Relaxed structures from a DFT study of an adlayer of atomic Cu on Cu(111)

They can include metastable forms and reference structures, such as a clean host or a free molecule. Learned potentials proposed many of the starting structures, and made any amorphous part.

A slab (Cu72), relaxed in rev-vdW-DF2 with the first 32 atoms held:
72
Lattice="10.2041 0 0 -5.102 8.837 0 0 0 22.5" pbc="T T F"
Cu 1.276 0.736 6
Cu 3.826 0.736 6
Cu 6.378 0.736 6
Cu 8.929 0.736 6
Cu 0 2.946 6
Cu 2.551 2.946 6
Cu 5.102 2.946 6
Cu 7.653 2.946 6
Cu -1.276 5.155 6
Cu 1.275 5.155 6
Cu 3.826 5.155 6
Cu 6.378 5.155 6
Cu -2.551 7.364 6
Cu 0 7.364 6
Cu 2.551 7.364 6
Cu 5.102 7.364 6
Cu 0 0 8.083
Cu 2.551 0 8.083
Cu 5.102 0 8.083
Cu 7.653 0 8.083
Cu -1.276 2.209 8.083
Cu 1.275 2.209 8.083
Cu 3.826 2.209 8.083
Cu 6.378 2.209 8.083
Cu -2.551 4.418 8.083
Cu 0 4.418 8.083
Cu 2.551 4.418 8.083
Cu 5.102 4.418 8.083
Cu -3.827 6.628 8.083
Cu -1.276 6.628 8.083
Cu 1.276 6.628 8.083
Cu 3.826 6.628 8.083
Cu 2.515 1.482 10.147
Cu 3.801 3.708 10.147
Cu 6.346 3.707 10.148
Cu -2.593 5.916 10.142
Cu -1.313 8.116 10.148
Cu -0.038 1.491 10.154
Cu 5.068 1.492 10.152
Cu 7.616 1.496 10.165
Cu -1.313 3.703 10.152
Cu 1.234 3.706 10.15
Cu -0.037 5.914 10.152
Cu 2.516 5.915 10.153
Cu 5.067 5.917 10.152
Cu -3.867 8.118 10.152
Cu 1.236 8.121 10.165
Cu 3.787 8.123 10.166
Cu 1.183 0.741 12.225
Cu 3.821 0.748 12.208
Cu 6.344 0.755 12.243
Cu 8.867 0.757 12.246
Cu -0.082 2.946 12.227
Cu 5.09 2.946 12.208
Cu 2.509 2.97 12.163
Cu -1.33 5.186 12.184
Cu 1.234 5.226 12.227
Cu 3.776 5.233 12.225
Cu 6.304 5.212 12.212
Cu -2.637 7.4 12.211
Cu 2.503 7.407 12.246
Cu 5.036 7.402 12.246
Cu 7.595 2.949 12.254
Cu -0.033 7.412 12.255
Cu 2.567 0.062 14.166
Cu 3.768 2.243 14.209
Cu 1.271 2.26 14.191
Cu 2.505 4.397 14.191
Cu 5.056 4.374 14.166
Cu -0.068 4.458 14.19
Cu 7.58 4.516 14.174
Cu -1.4 6.641 14.174

A slab (Cu72), relaxed in rev-vdW-DF2 with the first 32 atoms held:
72
Lattice="10.2041 0 0 -5.102 8.837 0 0 0 22.5" pbc="T T F"
Cu 1.276 0.736 6
Cu 3.826 0.736 6
Cu 6.378 0.736 6
Cu 8.929 0.736 6
Cu 0 2.946 6
Cu 2.551 2.946 6
Cu 5.102 2.946 6
Cu 7.653 2.946 6
Cu -1.276 5.155 6
Cu 1.275 5.155 6
Cu 3.826 5.155 6
Cu 6.378 5.155 6
Cu -2.551 7.364 6
Cu 0 7.364 6
Cu 2.551 7.364 6
Cu 5.102 7.364 6
Cu 0 0 8.083
Cu 2.551 0 8.083
Cu 5.102 0 8.083
Cu 7.653 0 8.083
Cu -1.276 2.209 8.083
Cu 1.275 2.209 8.083
Cu 3.826 2.209 8.083
Cu 6.378 2.209 8.083
Cu -2.551 4.418 8.083
Cu 0 4.418 8.083
Cu 2.551 4.418 8.083
Cu 5.102 4.418 8.083
Cu -3.827 6.628 8.083
Cu -1.276 6.628 8.083
Cu 1.276 6.628 8.083
Cu 3.826 6.628 8.083
Cu 2.506 1.496 10.15
Cu 5.057 1.496 10.143
Cu 7.623 1.5 10.144
Cu 3.785 3.698 10.143
Cu -0.037 5.909 10.15
Cu 2.513 5.902 10.139
Cu 1.233 8.12 10.141
Cu 3.797 8.129 10.145
Cu -0.032 1.499 10.16
Cu -1.309 3.705 10.168
Cu 1.237 3.698 10.153
Cu 6.344 3.707 10.156
Cu -2.588 5.916 10.177
Cu 5.069 5.914 10.159
Cu -3.86 8.128 10.162
Cu -1.319 8.121 10.156
Cu 3.735 0.747 12.213
Cu 6.334 0.774 12.163
Cu 8.883 0.821 12.219
Cu 2.469 2.961 12.225
Cu 5.065 3.018 12.21
Cu 7.627 3.012 12.246
Cu 1.185 5.157 12.217
Cu 3.808 5.176 12.208
Cu -0.095 7.367 12.218
Cu 2.503 7.386 12.155
Cu 5.09 7.375 12.218
Cu 1.228 0.78 12.264
Cu -0.052 2.979 12.257
Cu -1.329 5.187 12.252
Cu 6.347 5.187 12.264
Cu -2.608 7.396 12.274
Cu 5.08 0.037 14.176
Cu 7.584 0.015 14.219
Cu 6.313 2.179 14.162
Cu 3.803 2.263 14.163
Cu 2.544 4.468 14.164
Cu 1.251 6.666 14.177
Cu 3.732 6.674 14.201
Cu 4.961 8.817 14.16

A slab (Cu74), relaxed in rev-vdW-DF2 with the first 32 atoms held:
74
Lattice="10.2041 0 0 -5.102 8.837 0 0 0 22.5" pbc="T T F"
Cu 1.276 0.736 6
Cu 3.826 0.736 6
Cu 6.378 0.736 6
Cu 8.929 0.736 6
Cu 0 2.946 6
Cu 2.551 2.946 6
Cu 5.102 2.946 6
Cu 7.653 2.946 6
Cu -1.276 5.155 6
Cu 1.275 5.155 6
Cu 3.826 5.155 6
Cu 6.378 5.155 6
Cu -2.551 7.364 6
Cu 0 7.364 6
Cu 2.551 7.364 6
Cu 5.102 7.364 6
Cu 0 0 8.083
Cu 2.551 0 8.083
Cu 5.102 0 8.083
Cu 7.653 0 8.083
Cu -1.276 2.209 8.083
Cu 1.275 2.209 8.083
Cu 3.826 2.209 8.083
Cu 6.378 2.209 8.083
Cu -2.551 4.418 8.083
Cu 0 4.418 8.083
Cu 2.551 4.418 8.083
Cu 5.102 4.418 8.083
Cu -3.827 6.628 8.083
Cu -1.276 6.628 8.083
Cu 1.276 6.628 8.083
Cu 3.826 6.628 8.083
Cu 5.07 1.485 10.149
Cu 7.618 1.483 10.147
Cu -1.311 3.704 10.143
Cu 1.242 3.704 10.144
Cu 3.794 3.704 10.145
Cu 6.342 3.704 10.144
Cu -2.583 5.912 10.144
Cu 5.067 5.91 10.149
Cu -0.037 1.482 10.157
Cu 2.52 1.482 10.155
Cu -0.031 5.91 10.155
Cu 2.52 5.91 10.152
Cu -3.861 8.112 10.154
Cu -1.307 8.116 10.159
Cu 1.24 8.12 10.171
Cu 3.796 8.113 10.173
Cu 1.186 0.737 12.227
Cu 3.812 0.738 12.234
Cu -0.05 2.96 12.187
Cu 2.501 2.964 12.177
Cu 5.043 2.961 12.19
Cu 7.604 2.952 12.183
Cu -1.314 5.217 12.226
Cu 1.231 5.226 12.234
Cu 3.771 5.225 12.229
Cu 6.327 5.195 12.188
Cu -2.577 7.398 12.223
Cu 2.496 7.389 12.245
Cu 6.333 0.731 12.26
Cu 8.856 0.73 12.263
Cu -0.04 7.388 12.259
Cu 5.034 7.395 12.259
Cu 2.46 0.06 14.192
Cu 1.23 2.239 14.238
Cu 3.778 2.239 14.233
Cu 6.323 2.289 14.202
Cu 8.871 2.299 14.205
Cu -0.031 4.4 14.201
Cu 2.514 4.393 14.197
Cu 7.603 4.439 14.232
Cu 5.06 4.451 14.226
Cu -3.794 6.618 14.19

A slab (Cu74), relaxed in rev-vdW-DF2 with the first 32 atoms held:
74
Lattice="10.2041 0 0 -5.102 8.837 0 0 0 22.5" pbc="T T F"
Cu 1.276 0.736 6
Cu 3.826 0.736 6
Cu 6.378 0.736 6
Cu 8.929 0.736 6
Cu 0 2.946 6
Cu 2.551 2.946 6
Cu 5.102 2.946 6
Cu 7.653 2.946 6
Cu -1.276 5.155 6
Cu 1.275 5.155 6
Cu 3.826 5.155 6
Cu 6.378 5.155 6
Cu -2.551 7.364 6
Cu 0 7.364 6
Cu 2.551 7.364 6
Cu 5.102 7.364 6
Cu 0 0 8.083
Cu 2.551 0 8.083
Cu 5.102 0 8.083
Cu 7.653 0 8.083
Cu -1.276 2.209 8.083
Cu 1.275 2.209 8.083
Cu 3.826 2.209 8.083
Cu 6.378 2.209 8.083
Cu -2.551 4.418 8.083
Cu 0 4.418 8.083
Cu 2.551 4.418 8.083
Cu 5.102 4.418 8.083
Cu -3.827 6.628 8.083
Cu -1.276 6.628 8.083
Cu 1.276 6.628 8.083
Cu 3.826 6.628 8.083
Cu -0.035 1.486 10.149
Cu -1.315 3.701 10.145
Cu 6.342 3.702 10.148
Cu -2.593 5.914 10.144
Cu -0.031 5.916 10.146
Cu 5.065 5.915 10.148
Cu 2.516 1.485 10.159
Cu 5.067 1.491 10.16
Cu 7.615 1.491 10.156
Cu 1.24 3.71 10.155
Cu 3.798 3.707 10.152
Cu 2.52 5.917 10.155
Cu -3.867 8.119 10.152
Cu -1.31 8.119 10.151
Cu 1.237 8.123 10.169
Cu 3.793 8.122 10.165
Cu 1.181 0.745 12.242
Cu 3.81 0.748 12.232
Cu 5.066 2.947 12.23
Cu 7.571 2.946 12.228
Cu -0.046 2.966 12.185
Cu 2.507 2.971 12.18
Cu -1.311 5.188 12.18
Cu 1.232 5.241 12.242
Cu 3.767 5.231 12.235
Cu 6.307 5.177 12.191
Cu -2.61 7.411 12.194
Cu 2.498 7.409 12.242
Cu 5.023 7.404 12.247
Cu 8.856 0.746 12.251
Cu 6.336 0.76 12.258
Cu -0.026 7.413 12.257
Cu 2.501 0.021 14.21
Cu 3.729 2.242 14.217
Cu -1.281 2.312 14.182
Cu 1.232 2.251 14.242
Cu 2.502 4.401 14.206
Cu 5.053 4.438 14.205
Cu 7.601 4.45 14.232
Cu -0.05 4.458 14.231
Cu -1.365 6.627 14.199
Cu 6.36 6.617 14.206

A slab (Cu74), relaxed in rev-vdW-DF2 with the first 32 atoms held:
74
Lattice="10.2041 0 0 -5.102 8.837 0 0 0 22.5" pbc="T T F"
Cu 1.276 0.736 6
Cu 3.826 0.736 6
Cu 6.378 0.736 6
Cu 8.929 0.736 6
Cu 0 2.946 6
Cu 2.551 2.946 6
Cu 5.102 2.946 6
Cu 7.653 2.946 6
Cu -1.276 5.155 6
Cu 1.275 5.155 6
Cu 3.826 5.155 6
Cu 6.378 5.155 6
Cu -2.551 7.364 6
Cu 0 7.364 6
Cu 2.551 7.364 6
Cu 5.102 7.364 6
Cu 0 0 8.083
Cu 2.551 0 8.083
Cu 5.102 0 8.083
Cu 7.653 0 8.083
Cu -1.276 2.209 8.083
Cu 1.275 2.209 8.083
Cu 3.826 2.209 8.083
Cu 6.378 2.209 8.083
Cu -2.551 4.418 8.083
Cu 0 4.418 8.083
Cu 2.551 4.418 8.083
Cu 5.102 4.418 8.083
Cu -3.827 6.628 8.083
Cu -1.276 6.628 8.083
Cu 1.276 6.628 8.083
Cu 3.826 6.628 8.083
Cu -0.03 1.486 10.144
Cu 7.621 1.483 10.143
Cu 1.249 3.702 10.144
Cu 6.338 3.703 10.144
Cu -2.589 5.915 10.144
Cu -0.025 5.913 10.143
Cu 5.061 5.915 10.146
Cu 2.516 1.493 10.157
Cu 5.073 1.491 10.159
Cu -1.304 3.698 10.157
Cu 3.794 3.697 10.166
Cu 2.526 5.915 10.15
Cu -3.856 8.121 10.166
Cu -1.306 8.117 10.159
Cu 1.241 8.12 10.163
Cu 3.793 8.11 10.15
Cu 8.881 0.744 12.195
Cu 3.78 0.763 12.221
Cu -0.029 2.962 12.185
Cu 7.588 2.965 12.184
Cu -1.325 5.201 12.184
Cu 1.245 5.192 12.195
Cu 3.774 5.151 12.241
Cu 6.307 5.195 12.198
Cu 2.473 7.409 12.229
Cu 5.079 7.411 12.241
Cu 1.259 0.763 12.253
Cu 6.301 0.758 12.255
Cu 2.519 2.946 12.253
Cu 5.038 2.944 12.263
Cu -2.582 7.42 12.263
Cu -0.057 7.419 12.255
Cu -0.088 1.529 14.213
Cu 7.641 1.535 14.208
Cu 1.182 3.731 14.214
Cu 6.382 3.733 14.214
Cu -2.595 5.861 14.214
Cu -0.061 5.871 14.208
Cu 2.492 5.938 14.226
Cu 5.045 5.923 14.232
Cu 3.758 8.128 14.226
Cu -1.321 3.708 14.294

A slab (Cu74), relaxed in rev-vdW-DF2 with the first 32 atoms held:
74
Lattice="10.2041 0 0 -5.102 8.837 0 0 0 22.5" pbc="T T F"
Cu 1.276 0.736 6
Cu 3.826 0.736 6
Cu 6.378 0.736 6
Cu 8.929 0.736 6
Cu 0 2.946 6
Cu 2.551 2.946 6
Cu 5.102 2.946 6
Cu 7.653 2.946 6
Cu -1.276 5.155 6
Cu 1.275 5.155 6
Cu 3.826 5.155 6
Cu 6.378 5.155 6
Cu -2.551 7.364 6
Cu 0 7.364 6
Cu 2.551 7.364 6
Cu 5.102 7.364 6
Cu 0 0 8.083
Cu 2.551 0 8.083
Cu 5.102 0 8.083
Cu 7.653 0 8.083
Cu -1.276 2.209 8.083
Cu 1.275 2.209 8.083
Cu 3.826 2.209 8.083
Cu 6.378 2.209 8.083
Cu -2.551 4.418 8.083
Cu 0 4.418 8.083
Cu 2.551 4.418 8.083
Cu 5.102 4.418 8.083
Cu -3.827 6.628 8.083
Cu -1.276 6.628 8.083
Cu 1.276 6.628 8.083
Cu 3.826 6.628 8.083
Cu 5.068 1.483 10.145
Cu -1.31 3.703 10.138
Cu 1.245 3.704 10.139
Cu 3.795 3.707 10.141
Cu 6.342 3.704 10.144
Cu -3.86 8.11 10.148
Cu -0.034 1.486 10.158
Cu 2.52 1.487 10.153
Cu 7.617 1.486 10.151
Cu -2.58 5.91 10.161
Cu -0.03 5.906 10.166
Cu 2.516 5.908 10.167
Cu 5.068 5.903 10.153
Cu -1.313 8.115 10.161
Cu 1.241 8.115 10.16
Cu 3.794 8.111 10.156
Cu 1.228 0.746 12.195
Cu 3.781 0.719 12.236
Cu 6.32 0.717 12.239
Cu 8.865 0.725 12.234
Cu -0.052 2.992 12.187
Cu 2.507 2.986 12.193
Cu 5.05 2.978 12.179
Cu 7.602 2.982 12.189
Cu 3.745 5.202 12.238
Cu 6.36 5.2 12.228
Cu -0.049 7.385 12.238
Cu 5.027 7.38 12.227
Cu -1.308 5.208 12.265
Cu 1.22 5.208 12.268
Cu -2.587 7.381 12.255
Cu 2.488 7.389 12.255
Cu -0.05 1.501 14.245
Cu 2.494 1.493 14.239
Cu 7.583 1.544 14.212
Cu 5.039 1.552 14.209
Cu -1.319 3.639 14.215
Cu 1.227 3.649 14.214
Cu 3.773 3.703 14.243
Cu 6.322 3.703 14.247
Cu 5.095 5.88 14.203
Cu -3.957 8.161 14.198

A slab (Cu76), relaxed in rev-vdW-DF2 with the first 32 atoms held:
76
Lattice="10.2041 0 0 -5.102 8.837 0 0 0 22.5" pbc="T T F"
Cu 1.276 0.736 6
Cu 3.826 0.736 6
Cu 6.378 0.736 6
Cu 8.929 0.736 6
Cu 0 2.946 6
Cu 2.551 2.946 6
Cu 5.102 2.946 6
Cu 7.653 2.946 6
Cu -1.276 5.155 6
Cu 1.275 5.155 6
Cu 3.826 5.155 6
Cu 6.378 5.155 6
Cu -2.551 7.364 6
Cu 0 7.364 6
Cu 2.551 7.364 6
Cu 5.102 7.364 6
Cu 0 0 8.083
Cu 2.551 0 8.083
Cu 5.102 0 8.083
Cu 7.653 0 8.083
Cu -1.276 2.209 8.083
Cu 1.275 2.209 8.083
Cu 3.826 2.209 8.083
Cu 6.378 2.209 8.083
Cu -2.551 4.418 8.083
Cu 0 4.418 8.083
Cu 2.551 4.418 8.083
Cu 5.102 4.418 8.083
Cu -3.827 6.628 8.083
Cu -1.276 6.628 8.083
Cu 1.276 6.628 8.083
Cu 3.826 6.628 8.083
Cu -0.025 1.485 10.148
Cu 1.251 3.699 10.15
Cu 3.798 3.693 10.148
Cu 2.522 5.908 10.147
Cu 5.069 5.907 10.144
Cu -3.854 8.117 10.15
Cu 3.795 8.115 10.148
Cu 2.522 1.488 10.16
Cu 5.071 1.486 10.163
Cu 7.618 1.488 10.152
Cu -1.308 3.704 10.159
Cu 6.341 3.698 10.154
Cu -2.578 5.912 10.157
Cu -0.032 5.911 10.155
Cu -1.306 8.114 10.175
Cu 1.243 8.119 10.153
Cu 1.261 0.744 12.237
Cu 8.88 0.768 12.194
Cu 2.525 2.942 12.236
Cu -0.047 2.971 12.19
Cu 7.607 2.972 12.202
Cu 1.214 5.183 12.196
Cu 3.783 5.161 12.2
Cu 6.343 5.179 12.205
Cu 2.494 7.397 12.197
Cu 5.064 7.395 12.2
Cu 6.291 0.744 12.253
Cu 3.777 0.755 12.258
Cu 5.028 2.939 12.252
Cu -1.326 5.229 12.259
Cu -2.584 7.407 12.267
Cu -0.063 7.404 12.261
Cu 7.624 0.021 14.242
Cu 10.148 0.014 14.239
Cu 1.179 2.245 14.22
Cu 6.391 2.254 14.229
Cu -0.044 4.434 14.245
Cu 2.51 4.431 14.236
Cu 1.287 6.618 14.217
Cu 6.269 6.613 14.223
Cu 8.882 2.234 14.285
Cu 5.056 4.436 14.251
Cu 7.599 4.434 14.258
Cu 3.78 6.642 14.277

A slab (Cu76), relaxed in rev-vdW-DF2 with the first 32 atoms held:
76
Lattice="10.2041 0 0 -5.102 8.837 0 0 0 22.5" pbc="T T F"
Cu 1.276 0.736 6
Cu 3.826 0.736 6
Cu 6.378 0.736 6
Cu 8.929 0.736 6
Cu 0 2.946 6
Cu 2.551 2.946 6
Cu 5.102 2.946 6
Cu 7.653 2.946 6
Cu -1.276 5.155 6
Cu 1.275 5.155 6
Cu 3.826 5.155 6
Cu 6.378 5.155 6
Cu -2.551 7.364 6
Cu 0 7.364 6
Cu 2.551 7.364 6
Cu 5.102 7.364 6
Cu 0 0 8.083
Cu 2.551 0 8.083
Cu 5.102 0 8.083
Cu 7.653 0 8.083
Cu -1.276 2.209 8.083
Cu 1.275 2.209 8.083
Cu 3.826 2.209 8.083
Cu 6.378 2.209 8.083
Cu -2.551 4.418 8.083
Cu 0 4.418 8.083
Cu 2.551 4.418 8.083
Cu 5.102 4.418 8.083
Cu -3.827 6.628 8.083
Cu -1.276 6.628 8.083
Cu 1.276 6.628 8.083
Cu 3.826 6.628 8.083
Cu -0.022 1.485 10.149
Cu 1.252 3.696 10.145
Cu 2.528 5.903 10.148
Cu -3.857 8.122 10.148
Cu -1.304 8.118 10.147
Cu 1.249 8.119 10.147
Cu 3.799 8.115 10.144
Cu 2.526 1.488 10.164
Cu 5.073 1.487 10.165
Cu 7.621 1.488 10.152
Cu -1.305 3.692 10.155
Cu 3.798 3.698 10.167
Cu 6.348 3.697 10.156
Cu -2.585 5.907 10.155
Cu -0.03 5.905 10.161
Cu 5.073 5.903 10.153
Cu 6.306 0.782 12.246
Cu 8.885 0.762 12.193
Cu -0.033 2.96 12.198
Cu 7.574 2.974 12.242
Cu -1.338 5.174 12.209
Cu 1.245 5.176 12.202
Cu -2.603 7.404 12.208
Cu -0.045 7.403 12.206
Cu 2.512 7.394 12.197
Cu 5.057 7.393 12.202
Cu 1.27 0.782 12.262
Cu 3.789 0.782 12.271
Cu 2.527 2.964 12.254
Cu 5.052 2.965 12.253
Cu 3.788 5.142 12.255
Cu 6.318 5.144 12.254
Cu 7.644 1.462 14.232
Cu -1.332 3.708 14.249
Cu 1.174 3.741 14.225
Cu 5.045 5.984 14.237
Cu -1.325 8.051 14.234
Cu -0.055 1.497 14.255
Cu -2.603 5.915 14.262
Cu -0.053 5.912 14.291
Cu 2.495 5.933 14.253
Cu -3.877 8.117 14.267
Cu 1.225 8.112 14.252
Cu 3.781 8.129 14.295

A slab (Cu76), relaxed in rev-vdW-DF2 with the first 32 atoms held:
76
Lattice="10.2041 0 0 -5.102 8.837 0 0 0 22.5" pbc="T T F"
Cu 1.276 0.736 6
Cu 3.826 0.736 6
Cu 6.378 0.736 6
Cu 8.929 0.736 6
Cu 0 2.946 6
Cu 2.551 2.946 6
Cu 5.102 2.946 6
Cu 7.653 2.946 6
Cu -1.276 5.155 6
Cu 1.275 5.155 6
Cu 3.826 5.155 6
Cu 6.378 5.155 6
Cu -2.551 7.364 6
Cu 0 7.364 6
Cu 2.551 7.364 6
Cu 5.102 7.364 6
Cu 0 0 8.083
Cu 2.551 0 8.083
Cu 5.102 0 8.083
Cu 7.653 0 8.083
Cu -1.276 2.209 8.083
Cu 1.275 2.209 8.083
Cu 3.826 2.209 8.083
Cu 6.378 2.209 8.083
Cu -2.551 4.418 8.083
Cu 0 4.418 8.083
Cu 2.551 4.418 8.083
Cu 5.102 4.418 8.083
Cu -3.827 6.628 8.083
Cu -1.276 6.628 8.083
Cu 1.276 6.628 8.083
Cu 3.826 6.628 8.083
Cu 1.253 3.697 10.147
Cu 6.343 3.696 10.148
Cu -2.581 5.915 10.145
Cu -0.027 5.917 10.146
Cu 2.524 5.912 10.148
Cu 5.067 5.914 10.146
Cu -0.029 1.481 10.153
Cu 2.524 1.485 10.167
Cu 5.073 1.488 10.171
Cu 7.622 1.482 10.157
Cu -1.308 3.698 10.15
Cu 3.798 3.695 10.151
Cu -3.855 8.117 10.153
Cu -1.303 8.116 10.165
Cu 1.247 8.12 10.163
Cu 3.794 8.117 10.154
Cu 1.257 0.752 12.24
Cu 8.854 0.75 12.24
Cu 2.529 2.944 12.241
Cu 5.03 2.944 12.245
Cu -0.039 2.964 12.188
Cu 7.605 2.963 12.199
Cu -1.32 5.185 12.198
Cu 1.232 5.176 12.189
Cu 3.781 5.168 12.202
Cu 6.337 5.184 12.196
Cu -2.583 7.422 12.245
Cu -0.043 7.427 12.248
Cu 2.498 7.418 12.235
Cu 5.056 7.404 12.209
Cu 6.32 0.748 12.279
Cu 3.789 0.759 12.282
Cu 10.153 0.025 14.225
Cu 1.18 2.259 14.224
Cu 6.382 2.331 14.21
Cu 8.891 2.26 14.247
Cu 2.514 4.444 14.242
Cu -1.316 6.591 14.221
Cu 1.235 6.593 14.214
Cu 3.798 6.636 14.239
Cu 6.331 6.652 14.243
Cu -0.037 4.441 14.284
Cu 5.061 4.462 14.252
Cu 7.614 4.463 14.293

A slab (Cu76), relaxed in rev-vdW-DF2 with the first 32 atoms held:
76
Lattice="10.2041 0 0 -5.102 8.837 0 0 0 22.5" pbc="T T F"
Cu 1.276 0.736 6
Cu 3.826 0.736 6
Cu 6.378 0.736 6
Cu 8.929 0.736 6
Cu 0 2.946 6
Cu 2.551 2.946 6
Cu 5.102 2.946 6
Cu 7.653 2.946 6
Cu -1.276 5.155 6
Cu 1.275 5.155 6
Cu 3.826 5.155 6
Cu 6.378 5.155 6
Cu -2.551 7.364 6
Cu 0 7.364 6
Cu 2.551 7.364 6
Cu 5.102 7.364 6
Cu 0 0 8.083
Cu 2.551 0 8.083
Cu 5.102 0 8.083
Cu 7.653 0 8.083
Cu -1.276 2.209 8.083
Cu 1.275 2.209 8.083
Cu 3.826 2.209 8.083
Cu 6.378 2.209 8.083
Cu -2.551 4.418 8.083
Cu 0 4.418 8.083
Cu 2.551 4.418 8.083
Cu 5.102 4.418 8.083
Cu -3.827 6.628 8.083
Cu -1.276 6.628 8.083
Cu 1.276 6.628 8.083
Cu 3.826 6.628 8.083
Cu -0.032 1.496 10.14
Cu 2.519 1.497 10.14
Cu 5.07 1.497 10.14
Cu 7.621 1.497 10.14
Cu -3.857 8.114 10.146
Cu -1.306 8.114 10.147
Cu 1.245 8.114 10.147
Cu 3.796 8.114 10.147
Cu -1.307 3.701 10.163
Cu 1.244 3.701 10.163
Cu 3.795 3.701 10.163
Cu 6.346 3.701 10.163
Cu -2.581 5.898 10.166
Cu -0.03 5.898 10.166
Cu 2.521 5.898 10.166
Cu 5.072 5.898 10.166
Cu 1.228 0.764 12.188
Cu 3.779 0.763 12.188
Cu 6.33 0.764 12.188
Cu 8.881 0.764 12.188
Cu -0.048 3.003 12.231
Cu 2.504 3.003 12.231
Cu 5.055 3.003 12.231
Cu 7.605 3.004 12.231
Cu -2.598 7.37 12.2
Cu -0.047 7.37 12.2
Cu 2.504 7.37 12.2
Cu 5.055 7.371 12.2
Cu -1.326 5.158 12.295
Cu 1.225 5.157 12.294
Cu 3.776 5.158 12.294
Cu 6.327 5.158 12.295
Cu 1.23 2.192 14.204
Cu 3.781 2.192 14.205
Cu 6.332 2.192 14.205
Cu 8.882 2.192 14.204
Cu -1.319 6.75 14.229
Cu 1.232 6.749 14.229
Cu 3.784 6.75 14.229
Cu -3.87 6.75 14.229
Cu 2.506 0.05 14.291
Cu 5.056 0.05 14.291
Cu 7.607 0.049 14.291
Cu 10.159 0.05 14.292

A slab (Cu78), relaxed in rev-vdW-DF2 with the first 32 atoms held:
78
Lattice="10.2041 0 0 -5.102 8.837 0 0 0 22.5" pbc="T T F"
Cu 1.276 0.736 6
Cu 3.826 0.736 6
Cu 6.378 0.736 6
Cu 8.929 0.736 6
Cu 0 2.946 6
Cu 2.551 2.946 6
Cu 5.102 2.946 6
Cu 7.653 2.946 6
Cu -1.276 5.155 6
Cu 1.275 5.155 6
Cu 3.826 5.155 6
Cu 6.378 5.155 6
Cu -2.551 7.364 6
Cu 0 7.364 6
Cu 2.551 7.364 6
Cu 5.102 7.364 6
Cu 0 0 8.083
Cu 2.551 0 8.083
Cu 5.102 0 8.083
Cu 7.653 0 8.083
Cu -1.276 2.209 8.083
Cu 1.275 2.209 8.083
Cu 3.826 2.209 8.083
Cu 6.378 2.209 8.083
Cu -2.551 4.418 8.083
Cu 0 4.418 8.083
Cu 2.551 4.418 8.083
Cu 5.102 4.418 8.083
Cu -3.827 6.628 8.083
Cu -1.276 6.628 8.083
Cu 1.276 6.628 8.083
Cu 3.826 6.628 8.083
Cu 7.625 1.487 10.148
Cu -1.3 3.697 10.149
Cu 6.35 3.698 10.149
Cu -0.026 1.491 10.152
Cu 2.528 1.494 10.157
Cu 5.08 1.49 10.153
Cu 1.254 3.699 10.164
Cu 3.798 3.7 10.159
Cu -2.574 5.904 10.151
Cu -0.021 5.906 10.161
Cu 2.524 5.906 10.17
Cu 5.075 5.905 10.152
Cu -3.852 8.117 10.152
Cu -1.293 8.115 10.154
Cu 1.254 8.115 10.156
Cu 3.797 8.113 10.151
Cu 6.339 0.748 12.218
Cu 1.238 0.766 12.217
Cu 3.785 0.763 12.21
Cu 8.887 0.759 12.216
Cu -0.03 2.973 12.218
Cu 5.047 2.978 12.216
Cu 7.609 2.969 12.213
Cu -1.308 5.186 12.213
Cu 6.336 5.183 12.207
Cu -2.59 7.395 12.209
Cu 5.062 7.392 12.209
Cu 2.506 3.005 12.264
Cu 1.245 5.19 12.288
Cu 3.758 5.176 12.252
Cu -0.018 7.373 12.251
Cu 2.492 7.371 12.253
Cu -0.119 4.39 14.242
Cu 3.849 6.694 14.234
Cu 2.516 0.03 14.288
Cu 5.06 0.031 14.259
Cu 7.622 0.042 14.259
Cu 10.169 0.028 14.299
Cu 1.218 2.213 14.265
Cu 3.786 2.222 14.261
Cu 6.331 2.225 14.283
Cu 8.88 2.22 14.298
Cu 5.083 4.442 14.251
Cu 7.598 4.44 14.291
Cu -1.338 6.646 14.255
Cu 6.344 6.656 14.293

A slab (Cu78), relaxed in rev-vdW-DF2 with the first 32 atoms held:
78
Lattice="10.2041 0 0 -5.102 8.837 0 0 0 22.5" pbc="T T F"
Cu 1.276 0.736 6
Cu 3.826 0.736 6
Cu 6.378 0.736 6
Cu 8.929 0.736 6
Cu 0 2.946 6
Cu 2.551 2.946 6
Cu 5.102 2.946 6
Cu 7.653 2.946 6
Cu -1.276 5.155 6
Cu 1.275 5.155 6
Cu 3.826 5.155 6
Cu 6.378 5.155 6
Cu -2.551 7.364 6
Cu 0 7.364 6
Cu 2.551 7.364 6
Cu 5.102 7.364 6
Cu 0 0 8.083
Cu 2.551 0 8.083
Cu 5.102 0 8.083
Cu 7.653 0 8.083
Cu -1.276 2.209 8.083
Cu 1.275 2.209 8.083
Cu 3.826 2.209 8.083
Cu 6.378 2.209 8.083
Cu -2.551 4.418 8.083
Cu 0 4.418 8.083
Cu 2.551 4.418 8.083
Cu 5.102 4.418 8.083
Cu -3.827 6.628 8.083
Cu -1.276 6.628 8.083
Cu 1.276 6.628 8.083
Cu 3.826 6.628 8.083
Cu -0.022 1.488 10.145
Cu 2.529 1.492 10.149
Cu -3.85 8.114 10.148
Cu 3.802 8.112 10.149
Cu 5.078 1.488 10.154
Cu 7.629 1.49 10.151
Cu -1.301 3.695 10.156
Cu 1.26 3.691 10.156
Cu 3.806 3.691 10.169
Cu 6.352 3.694 10.167
Cu -2.578 5.902 10.151
Cu -0.024 5.899 10.157
Cu 2.534 5.901 10.152
Cu 5.082 5.902 10.154
Cu -1.298 8.116 10.154
Cu 1.252 8.115 10.155
Cu 1.232 0.765 12.218
Cu 3.78 0.77 12.22
Cu 6.337 0.771 12.217
Cu 8.889 0.764 12.212
Cu -0.041 2.967 12.212
Cu -1.333 5.173 12.224
Cu 1.247 5.17 12.219
Cu -2.598 7.386 12.22
Cu -0.044 7.384 12.22
Cu 2.511 7.389 12.211
Cu 5.061 7.39 12.211
Cu 2.538 2.98 12.266
Cu 5.064 2.979 12.288
Cu 7.589 2.979 12.256
Cu 3.796 5.152 12.252
Cu 6.327 5.153 12.256
Cu 5.05 1.398 14.25
Cu 5.062 5.991 14.243
Cu -0.044 1.503 14.298
Cu 2.494 1.469 14.273
Cu 7.613 1.473 14.266
Cu -1.313 3.708 14.27
Cu 1.221 3.698 14.271
Cu -2.585 5.931 14.269
Cu -0.048 5.904 14.295
Cu 2.496 5.932 14.259
Cu -3.872 8.131 14.309
Cu -1.329 8.109 14.309
Cu 1.235 8.108 14.304
Cu 3.781 8.131 14.304
